Cu2SiS2Te (Imm2)

This crystal was built from Cu2GeS2Te (Imm2; itself a constructed crystal) by replacing Ge by Si.

Method
The geometry is from r2SCAN (VASP, 500 eV cutoff) under symmetry constraints. Single-point runs followed with G0W0@HSE06 (VASP). Values from PBEsol (GPAW) follow a separate relaxation.

Computing times, on virtual CPUs of a shared Intel Xeon server
Method | k-points | One run
r2SCAN (VASP) | 7×7×7 | not given
PBEsol (GPAW) | 7×7×7 | 2.8 min on 2 CPUs
r2SCAN+D3(BJ) (GPAW) | 7×7×7 | 6.5 min on 2 CPUs
PBE0 (VASP) | 4×4×4 | not given
HSE06 (VASP) | 4×4×4 | not given
G0W0@HSE06 (VASP) | 3×3×3 | not given
evGW@r2SCAN (VASP) | 3×3×3 | not given
One run is the wall time to compute the 6-atom cell from scratch, at fixed geometry with those k-points, plus any analysis of its bands, orbitals and charges, which differs between methods. Semilocal runs correct the energies, forces and stresses of HSE06 (VASP) for a coarse k-mesh, and a single run's time leaves them out.

The G0W0@HSE06 gap is rough, as its basis and k-mesh aren't fully converged. Spin-orbit coupling is left out of the properties listed below, though the crystal holds Te. The formation energy's elemental references include the S8 molecule.

Properties
Property | r2SCAN | G0W0@HSE06 | PBEsol
Band gap (eV) | 0.86 | 1.48 | 0.57
Formation energy (eV/atom) | −0.400 | n/a | −0.335
Volume per atom (Å³) | 20.11 | n/a | 19.74
Bulk modulus (GPa) | 75 | n/a | 80

In r2SCAN the gap is indirect; the valence edge is mainly Cu d and S p. evGW@r2SCAN tends to overestimate gaps. The self-consistent evGW@r2SCAN in the program VASP gives a band gap of 1.29 eV. PBE0 typically makes a semiconductor's gap 0.5 eV too wide. The hybrid PBE0 in the program VASP disagrees on the band gap, giving 2.28 eV.

Stability
At 0 K, PBEsol finds no imaginary vibration at the zone centre.

Structure
The crystal is orthorhombic (Imm2). Its primitive cell in JSON:
{"lattice_angstrom": [[-3.8845, 0.0, 0.0], [0.0, 0.0, -5.5297], [1.9423, -5.617, -2.7648]], "species": ["S", "S", "Cu", "Cu", "Si", "Te"], "fractional": [[0.1648, 0.114, 0.3295], [0.8352, 0.4435, 0.6705], [0.3173, 0.6818, 0.6346], [0.6827, 0.3164, 0.3654], [0.0, 0.09, 0.0], [0.5, 0.7889, 0.0]]}